Relaxed structures from a DFT study of CoCp(CO)2 adsorbed on α-quartz SiO2(0001) with 9.7 geminal silanols per nm²

They can include metastable forms and reference structures, such as a clean host or a free molecule. Learned potentials proposed many of the starting structures, and made any amorphous part.

A slab (C7CoH33O86Si35), relaxed in r2SCAN+rVV10 with the first 56 atoms held:
162
Lattice="12.8783 0 0 -6.4392 11.153 0 0 0 30" pbc="T T F"
O 4.898 0.035 5
H 0.004 0.703 5.009
O 0.299 1.628 5
H 8.283 2.296 5.009
O 8.578 3.221 5
H 3.683 3.89 5.009
O 3.978 4.815 5
H -0.916 5.483 5.009
O -0.621 6.408 5
H 7.363 7.076 5.009
O 7.658 8.001 5
H 2.764 8.669 5.009
O 3.058 9.595 5
H -1.836 10.263 5.009
H 6.634 0.006 5.192
H 2.035 1.599 5.192
H 10.314 3.192 5.192
H 5.714 4.786 5.192
H 1.115 6.379 5.192
H -3.485 7.972 5.192
H 4.794 9.565 5.192
O 7.541 0.274 5.441
O 2.942 1.867 5.441
O -1.658 3.46 5.441
O 6.621 5.053 5.441
O 2.022 6.647 5.441
O -2.578 8.24 5.441
O 5.701 9.833 5.441
Si 4.106 0.968 6.098
Si -0.493 2.562 6.098
Si 7.786 4.155 6.098
Si 3.187 5.748 6.098
Si -1.413 7.341 6.098
Si 6.866 8.935 6.098
Si 2.267 10.528 6.098
O 9.677 0.513 6.697
O 5.077 2.107 6.697
O 0.478 3.7 6.697
O 8.757 5.293 6.697
O 4.157 6.887 6.697
O -0.442 8.48 6.697
O -5.042 10.073 6.697
O -0.869 1.538 7.291
O 7.41 3.131 7.291
O 2.81 4.724 7.291
O -1.789 6.317 7.291
O 6.49 7.911 7.291
O 1.891 9.504 7.291
O -2.709 11.097 7.291
Si 10.744 0.739 7.89
Si 6.144 2.333 7.89
Si 1.545 3.926 7.89
Si -3.054 5.519 7.89
Si 5.224 7.113 7.89
Si 0.625 8.706 7.89
Si -3.974 10.299 7.89
O 6.612 0.91 8.48
O 2.026 2.509 8.484
O 10.294 4.096 8.476
O 5.697 5.694 8.488
O 1.099 7.287 8.487
O -3.506 8.88 8.492
O 4.781 10.473 8.484
O 10.067 1.574 9.095
O 5.469 3.167 9.097
O 0.867 4.761 9.096
O 9.151 6.354 9.099
O 4.541 7.948 9.093
O -0.06 9.538 9.093
O -4.652 11.137 9.094
Si 1.751 1.479 9.698
Si 10.028 3.07 9.695
Si 5.43 4.661 9.701
Si 0.831 6.255 9.7
Si -3.769 7.847 9.707
Si 4.507 9.442 9.698
Si -0.103 11.033 9.693
O 4.883 0.088 10.367
O 0.298 1.698 10.367
O 8.575 3.276 10.37
O 3.978 4.866 10.379
O -0.619 6.463 10.38
O 7.659 8.046 10.389
O 3.057 9.661 10.374
O 7.473 0.117 10.814
O 2.888 1.712 10.825
O -1.704 3.323 10.806
O 6.572 4.897 10.822
O 1.975 6.491 10.818
O -2.623 8.084 10.824
O 5.653 9.669 10.816
Si 4.187 1.026 11.486
Si -0.408 2.642 11.475
Si 7.871 4.212 11.485
Si 3.271 5.808 11.486
Si -1.325 7.403 11.492
Si 6.944 8.99 11.493
Si 2.343 10.608 11.475
O 9.828 0.582 11.959
O 5.262 2.114 11.993
O 0.66 3.734 11.99
O 8.942 5.304 11.992
O 4.343 6.902 11.99
O -0.254 8.496 11.999
O -4.862 10.083 11.995
O 3.741 0.191 12.797
O -0.865 1.811 12.78
O 7.422 3.381 12.796
O 2.824 4.984 12.802
O -1.778 6.571 12.802
O 6.496 8.162 12.81
O 1.908 9.777 12.793
Si 10.773 0.885 13.243
Si 6.176 2.473 13.285
Si 1.571 4.081 13.287
Si -3.024 5.658 13.285
Si 5.247 7.25 13.29
Si 0.666 8.865 13.285
Si -3.949 10.444 13.284
O 5.1 10.741 13.83
O 6.913 1.229 14.006
O 2.311 2.825 13.989
O -2.287 4.41 14.002
O 5.998 6.004 14.002
O 1.414 7.615 13.992
O -3.218 9.197 14.015
H 4.673 9.922 14.145
H 6.51 0.359 14.2
H 1.884 1.973 14.202
H 10.191 3.543 14.205
H 5.594 5.13 14.18
H 1.002 6.749 14.183
H -3.609 8.312 14.167
O 1.572 0.188 14.299
H 8.928 1.521 14.341
O 9.878 1.731 14.317
H 4.294 3.186 14.272
O 5.249 3.377 14.288
H -0.285 4.763 14.341
O 0.661 4.987 14.3
H 7.974 6.355 14.278
O 8.926 6.561 14.289
H 3.361 7.953 14.284
O 4.321 8.12 14.319
H -1.218 9.555 14.279
O -0.265 9.752 14.297
H -5.821 11.142 14.297
H 7.115 8.628 15.578
O -0.375 2.002 16.247
O 2.878 10.497 16.453
C 6.915 8.923 16.596
C 12.329 0.939 16.659
C 3.984 10.504 16.778
H -4.432 10.492 16.983
H 5.115 7.727 17.127
Co 5.65 10.476 17.177
C -5.26 9.902 17.345
C 5.864 8.446 17.421
C 5.962 9.083 18.709
C 7.042 9.979 18.662
H 5.297 8.921 19.542
H -5.513 10.637 19.453

A slab (C7CoH33O86Si35), relaxed in r2SCAN+rVV10 with the first 56 atoms held:
162
Lattice="12.8783 0 0 -6.4392 11.153 0 0 0 30" pbc="T T F"
O 4.898 0.035 5
H 0.004 0.703 5.009
O 0.299 1.628 5
H 8.283 2.296 5.009
O 8.578 3.221 5
H 3.683 3.89 5.009
O 3.978 4.815 5
H -0.916 5.483 5.009
O -0.621 6.408 5
H 7.363 7.076 5.009
O 7.658 8.001 5
H 2.764 8.669 5.009
O 3.058 9.595 5
H -1.836 10.263 5.009
H 6.634 0.006 5.192
H 2.035 1.599 5.192
H 10.314 3.192 5.192
H 5.714 4.786 5.192
H 1.115 6.379 5.192
H -3.485 7.972 5.192
H 4.794 9.565 5.192
O 7.541 0.274 5.441
O 2.942 1.867 5.441
O -1.658 3.46 5.441
O 6.621 5.053 5.441
O 2.022 6.647 5.441
O -2.578 8.24 5.441
O 5.701 9.833 5.441
Si 4.106 0.968 6.098
Si -0.493 2.562 6.098
Si 7.786 4.155 6.098
Si 3.187 5.748 6.098
Si -1.413 7.341 6.098
Si 6.866 8.935 6.098
Si 2.267 10.528 6.098
O 9.677 0.513 6.697
O 5.077 2.107 6.697
O 0.478 3.7 6.697
O 8.757 5.293 6.697
O 4.157 6.887 6.697
O -0.442 8.48 6.697
O -5.042 10.073 6.697
O -0.869 1.538 7.291
O 7.41 3.131 7.291
O 2.81 4.724 7.291
O -1.789 6.317 7.291
O 6.49 7.911 7.291
O 1.891 9.504 7.291
O -2.709 11.097 7.291
Si 10.744 0.739 7.89
Si 6.144 2.333 7.89
Si 1.545 3.926 7.89
Si -3.054 5.519 7.89
Si 5.224 7.113 7.89
Si 0.625 8.706 7.89
Si -3.974 10.299 7.89
O 6.618 0.914 8.487
O 2.013 2.507 8.493
O 10.299 4.1 8.485
O 5.693 5.69 8.48
O 1.106 7.289 8.484
O -3.504 8.876 8.477
O 4.779 10.474 8.489
O 10.061 1.574 9.093
O 5.459 3.165 9.093
O 0.867 4.765 9.094
O 9.148 6.354 9.095
O 4.549 7.947 9.097
O -0.052 9.541 9.096
O -4.647 11.133 9.099
Si 1.751 1.473 9.707
Si 10.027 3.069 9.698
Si 5.417 4.66 9.693
Si 0.831 6.259 9.698
Si -3.769 7.85 9.696
Si 4.512 9.441 9.702
Si -0.089 11.035 9.701
O 4.901 0.09 10.381
O 0.3 1.672 10.39
O 8.577 3.287 10.376
O 3.964 4.869 10.366
O -0.621 6.478 10.368
O 7.657 8.055 10.372
O 3.061 9.648 10.381
O 7.496 0.119 10.818
O 2.897 1.711 10.824
O -1.705 3.296 10.815
O 6.554 4.897 10.814
O 1.969 6.492 10.825
O -2.623 8.103 10.807
O 5.655 9.676 10.822
Si 4.195 1.03 11.492
Si -0.414 2.617 11.493
Si 7.863 4.235 11.476
Si 3.268 5.807 11.485
Si -1.327 7.422 11.476
Si 6.952 8.992 11.486
Si 2.352 10.591 11.488
O 9.861 0.533 11.994
O 5.265 2.123 12
O 0.659 3.71 11.994
O 8.908 5.362 11.96
O 4.343 6.895 11.993
O -0.259 8.514 11.992
O -4.854 10.084 11.993
O 3.742 0.199 12.804
O -0.863 1.792 12.812
O 7.427 3.404 12.794
O 2.825 4.97 12.796
O -1.784 6.589 12.78
O 6.503 8.161 12.798
O 1.904 9.766 12.803
Si -3.025 5.665 13.245
Si 10.768 0.879 13.292
Si 6.185 2.491 13.286
Si 1.572 4.072 13.282
Si 5.256 7.253 13.286
Si 0.652 8.862 13.289
Si -3.943 10.439 13.287
O -2.262 4.369 13.836
O 6.933 1.242 13.994
O 2.299 2.825 14.018
O 5.992 6.009 14.007
O 1.395 7.606 13.989
O -3.207 9.192 14.005
O 5.081 10.784 14
H 10.189 3.55 14.149
H 6.52 0.376 14.184
H 1.908 1.94 14.168
H 5.589 5.139 14.199
H 0.968 6.753 14.198
H -3.606 8.325 14.206
H 4.676 9.91 14.179
O 1.566 0.19 14.289
H 8.886 1.579 14.294
O 9.845 1.748 14.326
H 4.302 3.182 14.281
O 5.254 3.379 14.297
H -0.297 4.773 14.301
O 0.656 4.975 14.293
H 8.008 6.304 14.342
O 8.958 6.515 14.317
H 3.374 7.968 14.271
O 4.329 8.158 14.288
H -1.202 9.54 14.349
O -0.257 9.767 14.302
H -5.825 11.136 14.277
H -0.24 2.289 15.602
O -1.263 6.858 16.201
O 8.445 4.189 16.513
C -0.406 2.618 16.616
C -1.425 5.802 16.634
C 9.557 4.207 16.815
H 1.142 4.192 16.904
H 10.685 1.448 17.242
Co -1.648 4.194 17.185
C 0.324 3.617 17.31
C 11.445 2.173 17.488
C -0.212 3.74 18.641
C -1.293 2.851 18.751
H 0.139 4.422 19.399
H 10.947 2.719 19.61

A slab (C7CoH33O86Si35), relaxed in r2SCAN+rVV10 with the first 56 atoms held:
162
Lattice="12.8783 0 0 -6.4392 11.153 0 0 0 30" pbc="T T F"
O 4.898 0.035 5
H 0.004 0.703 5.009
O 0.299 1.628 5
H 8.283 2.296 5.009
O 8.578 3.221 5
H 3.683 3.89 5.009
O 3.978 4.815 5
H -0.916 5.483 5.009
O -0.621 6.408 5
H 7.363 7.076 5.009
O 7.658 8.001 5
H 2.764 8.669 5.009
O 3.058 9.595 5
H -1.836 10.263 5.009
H 6.634 0.006 5.192
H 2.035 1.599 5.192
H 10.314 3.192 5.192
H 5.714 4.786 5.192
H 1.115 6.379 5.192
H -3.485 7.972 5.192
H 4.794 9.565 5.192
O 7.541 0.274 5.441
O 2.942 1.867 5.441
O -1.658 3.46 5.441
O 6.621 5.053 5.441
O 2.022 6.647 5.441
O -2.578 8.24 5.441
O 5.701 9.833 5.441
Si 4.106 0.968 6.098
Si -0.493 2.562 6.098
Si 7.786 4.155 6.098
Si 3.187 5.748 6.098
Si -1.413 7.341 6.098
Si 6.866 8.935 6.098
Si 2.267 10.528 6.098
O 9.677 0.513 6.697
O 5.077 2.107 6.697
O 0.478 3.7 6.697
O 8.757 5.293 6.697
O 4.157 6.887 6.697
O -0.442 8.48 6.697
O -5.042 10.073 6.697
O -0.869 1.538 7.291
O 7.41 3.131 7.291
O 2.81 4.724 7.291
O -1.789 6.317 7.291
O 6.49 7.911 7.291
O 1.891 9.504 7.291
O -2.709 11.097 7.291
Si 10.744 0.739 7.89
Si 6.144 2.333 7.89
Si 1.545 3.926 7.89
Si -3.054 5.519 7.89
Si 5.224 7.113 7.89
Si 0.625 8.706 7.89
Si -3.974 10.299 7.89
O 6.621 0.915 8.488
O 2.021 2.507 8.485
O 10.293 4.096 8.479
O 5.697 5.694 8.488
O 1.096 7.284 8.479
O -3.503 8.88 8.488
O 4.78 10.475 8.489
O 10.057 1.57 9.092
O 5.467 3.169 9.096
O 0.865 4.762 9.094
O 9.148 6.353 9.097
O 4.547 7.949 9.096
O -0.047 9.541 9.098
O -4.657 11.135 9.093
Si 1.748 1.476 9.698
Si 10.012 3.065 9.691
Si 5.427 4.662 9.701
Si 0.828 6.257 9.696
Si -3.771 7.847 9.701
Si 4.512 9.442 9.703
Si -0.086 11.036 9.703
O 4.9 0.09 10.373
O 0.296 1.695 10.371
O 8.558 3.275 10.361
O 3.974 4.87 10.377
O -0.621 6.47 10.376
O 7.656 8.053 10.38
O 3.062 9.649 10.384
O 7.496 0.116 10.824
O 2.892 1.704 10.816
O -1.731 3.301 10.814
O 6.566 4.901 10.825
O 1.975 6.503 10.808
O -2.63 8.083 10.822
O 5.655 9.677 10.822
Si 4.188 1.023 11.487
Si -0.42 2.641 11.471
Si 7.866 4.213 11.482
Si 3.268 5.819 11.479
Si -1.332 7.405 11.489
Si 6.953 8.997 11.491
Si 2.354 10.589 11.495
O 9.862 0.53 12.003
O 5.257 2.119 11.993
O 0.623 3.774 11.951
O 8.945 5.298 11.989
O 4.341 6.909 11.988
O -0.27 8.504 12.001
O -4.857 10.088 11.999
O 3.751 0.18 12.793
O -0.85 1.811 12.791
O 7.421 3.381 12.795
O 2.805 5.002 12.795
O -1.776 6.567 12.798
O 6.502 8.165 12.803
O 1.901 9.753 12.804
Si 1.569 4.056 13.24
Si 10.787 0.898 13.287
Si 6.17 2.478 13.282
Si -3.02 5.654 13.283
Si 5.249 7.265 13.284
Si 0.645 8.856 13.292
Si -3.935 10.434 13.292
O 2.335 2.754 13.805
O 6.905 1.238 14.012
O -2.274 4.409 13.998
O 5.974 6.014 14.01
O 1.382 7.591 13.993
O -3.199 9.175 13.991
O 5.094 10.801 13.991
H 1.911 1.916 14.08
H 5.578 5.128 14.145
H 6.485 0.383 14.232
H 10.2 3.538 14.189
H 0.968 6.726 14.169
H -3.614 8.312 14.185
H 4.678 9.939 14.188
O 1.591 0.178 14.31
H 8.906 1.594 14.285
O 9.859 1.791 14.297
H 4.301 3.19 14.299
O 5.252 3.403 14.278
H -0.287 4.699 14.311
O 0.668 4.893 14.323
H 7.972 6.356 14.272
O 8.927 6.542 14.296
H 3.366 7.983 14.263
O 4.322 8.162 14.292
H -1.215 9.569 14.331
O -0.258 9.75 14.317
H -5.805 11.151 14.317
H 3.343 5.461 15.696
O 4.229 0.778 16.126
O 0.265 2.025 16.44
C 3.67 1.682 16.575
C 3.336 5.032 16.685
C 1.299 2.419 16.76
H 5.39 4.199 16.91
Co 2.837 3.059 17.165
C 4.414 4.377 17.334
H 1.235 5.347 17.356
C 2.227 4.978 17.57
C 3.988 3.98 18.652
C 2.642 4.353 18.799
H 4.593 3.457 19.376
H 2.016 4.173 19.658

A slab (C7CoH33O86Si35), relaxed in r2SCAN+rVV10 with the first 56 atoms held:
162
Lattice="12.8783 0 0 -6.4392 11.153 0 0 0 30" pbc="T T F"
O 4.898 0.035 5
H 0.004 0.703 5.009
O 0.299 1.628 5
H 8.283 2.296 5.009
O 8.578 3.221 5
H 3.683 3.89 5.009
O 3.978 4.815 5
H -0.916 5.483 5.009
O -0.621 6.408 5
H 7.363 7.076 5.009
O 7.658 8.001 5
H 2.764 8.669 5.009
O 3.058 9.595 5
H -1.836 10.263 5.009
H 6.634 0.006 5.192
H 2.035 1.599 5.192
H 10.314 3.192 5.192
H 5.714 4.786 5.192
H 1.115 6.379 5.192
H -3.485 7.972 5.192
H 4.794 9.565 5.192
O 7.541 0.274 5.441
O 2.942 1.867 5.441
O -1.658 3.46 5.441
O 6.621 5.053 5.441
O 2.022 6.647 5.441
O -2.578 8.24 5.441
O 5.701 9.833 5.441
Si 4.106 0.968 6.098
Si -0.493 2.562 6.098
Si 7.786 4.155 6.098
Si 3.187 5.748 6.098
Si -1.413 7.341 6.098
Si 6.866 8.935 6.098
Si 2.267 10.528 6.098
O 9.677 0.513 6.697
O 5.077 2.107 6.697
O 0.478 3.7 6.697
O 8.757 5.293 6.697
O 4.157 6.887 6.697
O -0.442 8.48 6.697
O -5.042 10.073 6.697
O -0.869 1.538 7.291
O 7.41 3.131 7.291
O 2.81 4.724 7.291
O -1.789 6.317 7.291
O 6.49 7.911 7.291
O 1.891 9.504 7.291
O -2.709 11.097 7.291
Si 10.744 0.739 7.89
Si 6.144 2.333 7.89
Si 1.545 3.926 7.89
Si -3.054 5.519 7.89
Si 5.224 7.113 7.89
Si 0.625 8.706 7.89
Si -3.974 10.299 7.89
O 6.615 0.911 8.478
O 2.017 2.507 8.489
O 10.298 4.101 8.488
O 5.7 5.695 8.488
O 1.101 7.287 8.484
O -3.504 8.876 8.478
O 4.78 10.474 8.488
O 10.067 1.575 9.095
O 5.472 3.168 9.098
O 0.862 4.762 9.093
O 9.139 6.351 9.092
O 4.547 7.949 9.096
O -0.054 9.542 9.094
O -4.651 11.133 9.097
Si 1.748 1.474 9.702
Si 10.031 3.069 9.702
Si 5.433 4.662 9.702
Si 0.83 6.256 9.698
Si -3.783 7.846 9.69
Si 4.508 9.442 9.701
Si -0.092 11.037 9.696
O 4.898 0.097 10.376
O 0.297 1.681 10.382
O 8.581 3.276 10.383
O 3.98 4.868 10.374
O -0.621 6.478 10.374
O 7.641 8.056 10.36
O 3.055 9.652 10.375
O 7.495 0.131 10.808
O 2.89 1.71 10.823
O -1.704 3.305 10.82
O 6.576 4.896 10.823
O 1.975 6.486 10.815
O -2.648 8.083 10.814
O 5.646 9.679 10.826
Si 4.188 1.031 11.489
Si -0.407 2.626 11.49
Si 7.873 4.215 11.494
Si 3.269 5.803 11.487
Si -1.338 7.422 11.474
Si 6.948 8.993 11.481
Si 2.349 10.6 11.478
O 9.861 0.538 11.985
O 5.251 2.13 12.001
O 0.662 3.718 11.999
O 8.943 5.31 12.002
O 4.341 6.897 11.992
O -0.298 8.555 11.958
O -4.853 10.079 11.989
O 3.744 0.193 12.798
O -0.858 1.796 12.804
O 7.421 3.38 12.803
O 2.829 4.962 12.793
O -1.771 6.59 12.792
O 6.506 8.157 12.793
O 1.889 9.782 12.794
Si 0.653 8.839 13.243
Si 10.768 0.892 13.281
Si 6.166 2.483 13.291
Si 1.582 4.063 13.292
Si -3.013 5.677 13.286
Si 5.254 7.256 13.28
Si -3.94 10.434 13.283
O 1.415 7.536 13.811
O 6.903 1.22 13.994
O 2.319 2.804 13.991
O -2.267 4.427 13.991
O 5.988 6.017 14.013
O -3.196 9.189 13.999
O 5.059 10.793 14.003
H 0.99 6.697 14.081
H 4.667 9.905 14.136
H 6.493 0.353 14.17
H 1.904 1.941 14.184
H 10.195 3.566 14.189
H 5.568 5.16 14.229
H -3.601 8.319 14.189
O 1.568 0.171 14.294
H 8.884 1.604 14.263
O 9.84 1.783 14.294
H 4.306 3.198 14.331
O 5.262 3.378 14.316
H -0.289 4.779 14.314
O 0.668 4.96 14.309
H 7.984 6.372 14.284
O 8.937 6.569 14.297
H 3.39 7.972 14.306
O 4.34 8.184 14.276
H -1.196 9.483 14.325
O -0.242 9.681 14.327
H -5.826 11.138 14.27
H 2.629 10.228 15.724
O 3.302 5.534 16.107
O -0.622 6.887 16.438
C 2.768 6.449 16.564
C 2.577 9.794 16.71
C 0.422 7.253 16.76
H 4.584 8.865 16.979
Co 1.978 7.845 17.169
H 0.48 10.207 17.333
C 3.608 9.085 17.382
C 1.447 9.79 17.568
C 3.133 8.706 18.687
C 1.802 9.14 18.803
H 3.694 8.153 19.424
H 1.145 8.985 19.643
